Relaxed surfaces of KBa2IrO6 (P21/c)

Miller indices refer to the conventional cell with roughly a = 6.1 Å, b = 6.4 Å, c = 10.6 Å, beta = 124.8°. A slab's termination, or an adsorbate's site, needn't be the most stable one. Unless it was free, the lattice is the bulk crystal's, which may come from another functional.

A (12-1) slab (32 Ba, 16 Ir, 16 K and 96 O atoms), relaxed in r2SCAN+rVV10 with the first 60 atoms held:
160
Lattice="13.5053 0 0 -0.0816 17.1841 0 0 0 26.7675" pbc="T T F"
O 1.26 1.855 11.309
Ba 8.401 6.455 11.269
O 1.219 10.447 11.309
Ba 8.36 15.047 11.269
O 4.073 3.946 11.383
O 4.032 12.538 11.383
O 9.911 0.401 11.864
O 9.87 8.993 11.864
Ba 12.222 2.161 12.09
Ba 12.181 10.753 12.09
K 5.682 0.027 12.336
O 6.144 2.492 12.272
Ir 5.661 4.323 12.336
K 5.641 8.619 12.336
O 6.103 11.084 12.272
Ir 5.621 12.915 12.336
O 5.179 6.154 12.4
O 5.138 14.746 12.4
Ba 12.607 6.485 12.583
Ba 12.566 15.077 12.583
O 1.412 8.245 12.809
O 1.371 16.837 12.809
O 7.25 4.7 13.29
O 7.21 13.292 13.29
Ba 2.922 2.191 13.404
O 1.231 4.657 13.439
O 10.063 6.791 13.363
Ba 2.881 10.783 13.404
O 1.19 13.249 13.439
O 10.022 15.383 13.363
O 7.862 8.29 13.493
O 7.821 16.882 13.493
Ir 9.768 0.03 13.712
K 9.748 4.326 13.712
Ir 9.728 8.622 13.712
K 9.707 12.918 13.712
O 11.635 0.363 13.931
O 11.594 8.955 13.931
O 4.76 3.995 13.986
Ba 3.069 6.462 14.021
O 4.719 12.587 13.986
Ba 3.028 15.054 14.021
O 9.433 1.862 14.062
O 12.246 3.953 14.135
O 9.392 10.454 14.062
O 12.205 12.545 14.135
O 4.579 0.407 14.616
O 4.538 8.999 14.616
Ba 6.889 2.168 14.842
Ba 6.849 10.76 14.842
O 0.812 2.499 15.025
O 0.771 11.091 15.025
K 0.35 0.034 15.089
Ir 0.329 4.33 15.089
K 0.309 8.626 15.089
Ir 0.289 12.922 15.089
O 13.352 6.16 15.152
O 13.311 14.752 15.152
Ba 7.275 6.492 15.335
Ba 7.234 15.084 15.335
K 7.02 4.4 8.011
O 11.94 4.485 7.986
K 6.98 12.991 8.011
O 11.899 13.076 7.986
O 4.767 8.511 8.279
O 4.726 17.103 8.279
O 1.98 4.154 8.586
O 1.939 12.746 8.586
Ba 0.185 2.489 8.651
Ba 0.242 6.245 8.718
Ba 0.144 11.081 8.651
Ba 0.2 14.837 8.719
Ir 6.527 0.045 8.857
O 6.43 1.901 8.861
O 6.606 6.8 8.875
Ir 6.487 8.637 8.857
O 6.389 10.493 8.861
O 6.565 15.392 8.874
O 9.309 4.25 8.951
O 9.269 12.841 8.95
O 1.663 0.3 9.07
O 1.622 8.892 9.07
K 10.761 0.033 9.323
K 10.72 8.625 9.323
Ba 3.778 2.138 9.39
Ba 3.738 10.73 9.39
O 8.215 0.115 9.573
O 11.195 2.468 9.595
Ir 11.014 4.374 9.605
O 8.175 8.707 9.573
O 11.154 11.059 9.595
Ir 10.974 12.966 9.605
O 11.01 6.229 9.77
O 10.97 14.821 9.769
Ba 4.14 6.327 9.908
Ba 4.099 14.919 9.908
O 12.761 4.398 10.475
O 12.72 12.99 10.476
O 6.552 4.602 10.684
O 1.716 6.697 10.714
O 13.106 8.377 10.713
O 6.511 13.194 10.684
O 1.675 15.289 10.714
O 13.065 16.968 10.713
Ba 8.355 2.442 10.831
Ba 8.315 11.034 10.831
Ir 1.483 8.579 10.959
Ir 1.442 17.171 10.96
O 3.424 0.23 11.112
K 1.638 4.295 11.12
O 3.383 8.822 11.112
K 1.597 12.888 11.12
O 10.263 4.221 11.357
O 10.223 12.813 11.357
O 9.604 8.255 15.575
O 9.563 16.847 15.575
Ba 11.181 2.208 16.045
Ba 11.14 10.8 16.045
O 2.013 4.666 16.06
O 4.606 6.768 16.103
O 2.499 8.438 16.117
O 1.972 13.258 16.06
O 4.565 15.36 16.102
O 2.459 17.03 16.117
O 9.683 4.663 16.292
O 9.643 13.254 16.292
Ir 4.452 0.061 16.464
Ir 4.411 8.654 16.464
O 6.319 0.238 16.601
O 7.248 4.05 16.61
O 6.278 8.83 16.601
O 7.208 12.642 16.611
K 4.662 4.299 16.686
K 4.621 12.892 16.686
O 4.125 1.865 16.84
O 13.013 4.026 16.787
Ba 11.444 6.661 16.833
O 4.084 10.457 16.84
O 12.972 12.618 16.788
Ba 11.403 15.253 16.832
O 12.616 0.583 17.359
Ba 1.498 2.04 17.378
O 12.575 9.175 17.359
Ba 1.457 10.631 17.378
Ba 1.975 6.633 17.664
Ba 1.934 15.225 17.664
Ir 8.644 4.57 17.803
O 0.034 8.208 17.841
Ir 8.603 13.163 17.803
O -0.007 16.8 17.841
O 7.665 6.038 18.157
O 4.081 8.171 18.245
O 7.625 14.631 18.156
O 4.04 16.762 18.245
O 8.566 3.062 18.681
O 10.082 5.277 18.714
O 8.524 11.656 18.683
O 10.042 13.869 18.714
K 6.644 8.298 18.988
K 6.604 16.891 18.987

A (111) slab (32 Ba, 16 Ir, 16 K and 96 O atoms), relaxed in r2SCAN+rVV10 with the first 64 atoms held:
160
Lattice="12.151 0 0 0.4341 17.2426 0 0 0 28.1589" pbc="T T F"
O 3.065 1.629 12.009
O 3.282 10.25 12.009
Ba 0.222 2.147 12.377
Ba 0.246 6.553 12.426
Ba 0.439 10.768 12.377
Ba 0.463 15.175 12.426
O 9.758 6.59 12.516
O 9.975 15.211 12.516
O 8.618 1.67 12.595
K 3.112 4.13 12.555
K 9.188 4.13 12.555
Ir 3.221 8.441 12.555
Ir 9.296 8.441 12.555
O 8.835 10.292 12.595
K 3.329 12.751 12.555
K 9.405 12.751 12.555
Ir 3.438 17.062 12.555
Ir 9.513 17.062 12.555
Ba 5.979 1.707 12.684
Ba 6.003 6.113 12.734
Ba 6.196 10.328 12.684
Ba 6.22 14.734 12.734
O 3.16 6.631 13.101
O 3.377 15.253 13.101
O 1.47 0.187 13.629
O 7.75 8.025 13.561
O 1.687 8.808 13.629
O 7.967 16.646 13.561
O 4.155 0.226 14.004
O 5.152 3.89 13.997
O 4.372 8.847 14.004
O 5.369 12.511 13.997
O 10.066 -0.001 14.162
O 11.064 3.663 14.155
O 10.283 8.621 14.162
O 11.281 12.285 14.155
O 1.597 3.703 14.53
O 1.814 12.324 14.53
O 7.685 4.486 14.598
O 7.902 13.107 14.598
O 12.276 5.879 15.058
O 12.493 14.501 15.058
Ba 9.432 6.398 15.425
Ba 9.649 15.019 15.425
Ba 9.239 2.183 15.475
Ba 9.456 10.804 15.475
O 6.601 2.219 15.564
Ir 6.139 4.07 15.604
Ir 12.214 4.07 15.604
O 5.677 5.921 15.643
K 6.247 8.38 15.604
K 12.323 8.38 15.604
O 6.818 10.84 15.564
Ir 6.356 12.691 15.604
Ir 12.431 12.691 15.604
O 5.894 14.542 15.643
K 6.464 17.002 15.604
K 12.54 17.002 15.604
Ba 3.038 5.957 15.733
Ba 3.256 14.578 15.733
Ba 2.845 1.742 15.782
Ba 3.062 10.363 15.782
O 12.153 2.26 16.15
O 12.37 10.882 16.15
O 10.831 3.883 8.349
O 4.78 4.065 8.303
O 11.049 12.504 8.349
O 4.997 12.687 8.303
O 1.531 4.516 8.421
O 1.749 13.137 8.422
O 7.686 3.916 8.499
O 7.903 12.538 8.499
O 6.254 6.01 9.301
K 6.275 8.449 9.342
K 12.309 8.522 9.296
O 6.471 14.632 9.302
K 6.492 17.071 9.342
K 12.526 17.144 9.296
Ir 12.21 4.21 9.449
Ir 12.427 12.831 9.449
O 0.513 2.341 9.548
Ir 6.167 4.139 9.473
O 11.789 6.069 9.539
O 0.73 10.963 9.548
Ir 6.384 12.76 9.473
O 12.006 14.69 9.539
Ba 3.106 2.457 9.602
Ba 3.324 11.078 9.602
O 6.061 2.252 9.81
Ba 3.279 6.144 9.801
O 6.278 10.873 9.81
Ba 3.497 14.765 9.801
Ba 9.156 5.95 9.852
Ba 9.373 14.571 9.852
Ba 8.995 2.12 10.017
Ba 9.211 10.741 10.017
O 4.766 4.365 10.831
O 8.339 8.295 10.846
O 4.983 12.986 10.831
O 8.556 16.916 10.846
O 10.923 3.927 10.882
O 11.139 12.548 10.882
O 7.33 4.278 11.023
O 1.31 4.466 10.957
O 2.044 8.063 11.033
O 7.547 12.899 11.023
O 1.527 13.087 10.957
O 2.261 16.684 11.033
O 4.719 8.056 11.397
O 4.936 16.678 11.397
O 10.627 0.252 11.482
O 10.844 8.873 11.481
O 4.591 3.637 16.677
O 4.808 12.259 16.677
O 10.716 4.454 16.762
O 10.933 13.075 16.762
O 1.24 4.448 17.126
O 8.105 8.233 17.136
O 1.457 13.069 17.126
O 8.322 16.855 17.136
O 1.974 8.044 17.202
O 2.191 16.666 17.202
O 7.096 4.216 17.312
O 10.669 8.145 17.328
O 4.512 8.584 17.276
O 7.313 12.837 17.312
O 10.886 16.767 17.328
O 4.73 17.206 17.277
Ba 6.224 1.769 18.142
Ba 6.441 10.391 18.142
O 9.157 1.637 18.349
Ba 6.279 6.561 18.307
O 9.374 10.259 18.349
Ba 6.496 15.182 18.307
Ba 12.156 6.367 18.358
Ba 12.373 14.988 18.358
Ba 12.111 1.432 18.557
O 2.554 1.548 18.611
O 3.646 6.442 18.62
Ba 12.329 10.053 18.557
O 2.772 10.169 18.611
O 3.863 15.064 18.62
Ir 3.225 8.301 18.71
Ir 9.268 8.372 18.685
Ir 3.442 16.922 18.71
Ir 9.485 16.993 18.685
K 9.16 4.061 18.817
K 9.377 12.682 18.817
K 3.127 3.988 18.863
O 9.182 6.5 18.857
K 3.344 12.61 18.863
O 9.398 15.121 18.857
O 1.753 7.995 19.738
O 7.749 8.594 19.659
O 1.97 16.616 19.737
O 7.966 17.216 19.659
O 4.386 0.006 19.81
O 4.604 8.627 19.809
O 10.655 8.445 19.856
O 10.872 17.066 19.856

A (21-2) slab (32 Ba, 16 Ir, 16 K and 96 O atoms), relaxed in r2SCAN+rVV10 with the first 56 atoms held:
160
Lattice="16.2436 0 0 7.1199 14.5622 0 0 0 26.5308" pbc="T T F"
O 5.743 0.692 11.271
O 2.451 1.936 11.341
O 17.425 7.973 11.271
O 14.133 9.217 11.341
O 11.332 2.412 11.774
O 13.944 6.554 11.81
O 6.77 9.693 11.774
O 9.382 13.836 11.81
Ba 5.69 6.084 12.21
Ba 17.371 13.365 12.21
Ir 1.245 0.799 12.286
K 15.208 4.44 12.286
Ir 12.927 8.08 12.286
K 10.646 11.721 12.286
Ba 8.483 2.795 12.361
Ba 20.164 10.076 12.361
O 16.472 2.325 12.761
O 19.084 6.468 12.797
O 11.91 9.606 12.761
O 14.522 13.749 12.797
O 11.721 6.943 13.231
O 7.159 14.224 13.231
O 12.991 0.907 13.3
O 8.429 8.188 13.3
O 4.931 3.545 13.42
O 13.096 3.572 13.444
Ba 2.247 3.977 13.439
O 16.613 10.826 13.42
O 8.534 10.853 13.444
Ba 13.928 11.258 13.439
Ir 11.729 2.279 13.636
K 9.448 5.92 13.636
Ir 7.167 9.56 13.636
K 21.13 13.201 13.636
Ba 4.968 0.581 13.832
O 10.362 0.986 13.827
Ba 16.65 7.862 13.832
O 5.8 8.268 13.827
O 2.283 1.013 13.852
O 13.965 8.294 13.852
O 10.467 3.651 13.971
O 7.175 4.896 14.041
O 5.905 10.932 13.971
O 18.857 12.177 14.041
O 6.986 2.233 14.51
O 16.056 5.371 14.474
O 18.668 9.514 14.51
O 11.494 12.652 14.474
Ba 14.976 1.763 14.91
Ba 10.414 9.044 14.91
K 8.25 0.118 14.986
Ir 5.969 3.759 14.986
K 3.688 7.399 14.986
Ir 17.651 11.04 14.986
Ba 13.207 5.755 15.061
Ba 8.645 13.036 15.061
O 14.207 3.115 7.034
O 9.65 10.392 7.037
O 7.388 4.638 7.998
O 19.071 11.918 7.997
K 11.631 7.238 8.089
K 23.312 14.521 8.09
O 15.857 4.903 8.192
O 11.297 12.185 8.192
Ba 4.948 5.235 8.511
Ba 16.63 12.515 8.51
O 4.435 2.813 8.56
Ir 14.316 3.903 8.582
O 16.117 10.092 8.559
Ir 9.755 11.184 8.584
Ba 6.895 2.069 8.801
Ba 18.577 9.349 8.8
O 13.457 5.486 8.913
O 9.533 6.213 8.932
O 8.895 12.767 8.912
O 21.215 13.494 8.932
O 18.379 6.637 9.065
O 13.815 13.918 9.066
K 10.696 1.62 9.286
O 12.812 3.049 9.334
K 6.135 8.901 9.286
O 8.25 10.33 9.333
Ba 17.943 3.642 9.406
Ba 13.38 10.923 9.406
O 9.124 3.483 9.528
O 20.806 10.763 9.529
Ir 8.231 5.108 9.611
Ir 19.912 12.388 9.611
Ba 15.534 7.133 9.708
Ba 10.973 14.413 9.709
O 15.311 3.013 9.821
O 10.748 10.299 9.827
O 18.738 13.885 9.849
O 7.057 6.605 9.85
O 6.812 4.114 10.539
O 18.493 11.394 10.539
O 16.471 0.497 10.704
O 8.454 0.565 10.684
O 3.656 5.093 10.695
O 3.893 7.846 10.685
O 11.91 7.778 10.704
O 15.337 12.374 10.694
Ba 13.773 0.971 10.85
Ba 9.211 8.253 10.85
Ir 18.718 6.596 10.954
Ir 14.155 13.877 10.954
K 4.706 2.896 11.116
Ba 11.751 4.954 11.124
K 16.388 10.177 11.116
Ba 7.189 12.235 11.123
O 17.275 5.344 11.162
O 12.713 12.625 11.163
O 9.04 5.417 11.327
O 20.721 12.698 11.327
O 4.977 5.349 15.392
O 16.659 12.63 15.392
O 12.082 2.151 15.529
O 7.52 9.432 15.529
O 4.649 2.675 15.909
O 17.861 6.548 15.886
O 16.331 9.957 15.909
O 13.299 13.829 15.886
O 17.681 3.889 15.991
Ba 7.001 6.882 16.036
O 13.119 11.17 15.99
Ba 18.682 14.163 16.036
Ba 9.472 3.02 16.293
Ir 16.411 5.286 16.335
Ba 21.154 10.302 16.293
Ir 11.85 12.567 16.335
O 15.005 4.089 16.524
O 10.443 11.37 16.524
O 0.064 0.115 16.569
K 2.265 1.597 16.574
O 6.889 3.857 16.63
O 15.279 6.757 16.582
O 11.746 7.396 16.57
K 13.947 8.878 16.574
O 18.571 11.138 16.63
O 10.718 14.038 16.582
O 9.063 5.505 16.948
O 20.745 12.786 16.948
O 11.461 4.942 17.048
O 6.899 12.223 17.048
O 13.947 0.637 17.127
O 9.385 7.918 17.127
Ba 3.399 5.195 17.317
Ba 15.081 12.476 17.317
O 8.586 0.605 17.42
O 4.024 7.886 17.42
Ba 6.193 1.251 17.464
Ba 17.874 8.532 17.464
Ir 10.497 6.472 17.578
Ir 22.179 13.753 17.577
K 13.121 3.055 17.856
K 8.559 10.336 17.856
O 17.076 5.409 18.035
O 12.514 12.69 18.035
O 10.679 6.547 19.264
O 22.36 13.828 19.264

A (100) slab (16 Ba, 8 Ir, 8 K and 48 O atoms, net moment 1.7 μB), relaxed in r2SCAN+rVV10 with the first 40 atoms held:
80
Lattice="6.1942 0 0 0 10.4537 0 0 0 34.4825" pbc="T T F"
K 0 3.618 12.832
K 3.097 8.845 12.832
O 3.258 0.666 13.877
O 6.034 5.893 13.877
Ba 5.882 0.101 14.112
Ba 3.409 5.327 14.112
O 2.046 3.068 14.207
O 1.051 8.295 14.207
O 4.674 2.772 14.711
O 4.618 7.999 14.711
Ir 3.097 1.909 15.298
Ir 0 7.136 15.298
O 1.52 1.046 15.885
O 1.577 6.272 15.885
O 4.148 0.749 16.389
O 5.143 5.976 16.389
Ba 0.312 3.717 16.483
Ba 2.785 8.944 16.483
O 2.937 3.151 16.719
O 0.16 8.378 16.719
K 0 0.2 17.764
K 3.097 5.427 17.764
O 6.034 2.475 18.809
O 3.258 7.702 18.809
Ba 3.409 1.909 19.044
Ba 5.882 7.136 19.044
O 1.051 4.877 19.139
O 2.046 10.104 19.139
O 4.618 4.581 19.642
O 4.674 9.807 19.642
Ir 0 3.718 20.23
Ir 3.097 8.944 20.23
O 1.577 2.854 20.817
O 1.52 8.081 20.817
O 5.143 2.558 21.321
O 4.148 7.785 21.321
Ba 0.312 0.299 21.415
Ba 2.785 5.526 21.415
O 0.16 4.96 21.651
O 2.937 10.187 21.651
K 3.001 1.687 7.781
K 0.096 6.914 7.781
O 3.251 3.845 8.983
O 6.041 9.072 8.983
O 1.025 1.155 9.122
O 2.072 6.382 9.122
O 4.537 0.811 9.572
Ba 5.835 3.36 9.581
O 4.755 6.038 9.572
Ba 3.457 8.587 9.581
Ir 6.176 0.029 10.253
Ir 3.115 5.256 10.253
O 1.524 4.497 10.99
O 1.573 9.724 10.99
Ba 2.787 1.854 11.528
O 4.153 4.184 11.471
Ba 0.31 7.08 11.528
O 5.138 9.41 11.471
O 0.044 1.439 11.576
O 3.053 6.666 11.576
K 3.097 2.02 22.66
K 0 7.247 22.66
O 3.204 4.3 23.746
O 6.087 9.527 23.746
Ba 5.917 3.725 24.042
Ba 3.375 8.952 24.042
O 1.052 1.383 24.055
O 2.045 6.61 24.055
O 4.555 1.146 24.545
O 4.736 6.373 24.545
Ir 6.148 0.286 25.217
Ir 3.144 5.512 25.217
O 1.564 4.648 25.84
O 1.533 9.875 25.84
O 4.196 4.325 26.148
O 5.095 9.552 26.148
Ba 2.709 2.093 26.156
Ba 0.388 7.32 26.156
O 0.113 1.61 26.453
O 2.984 6.836 26.453
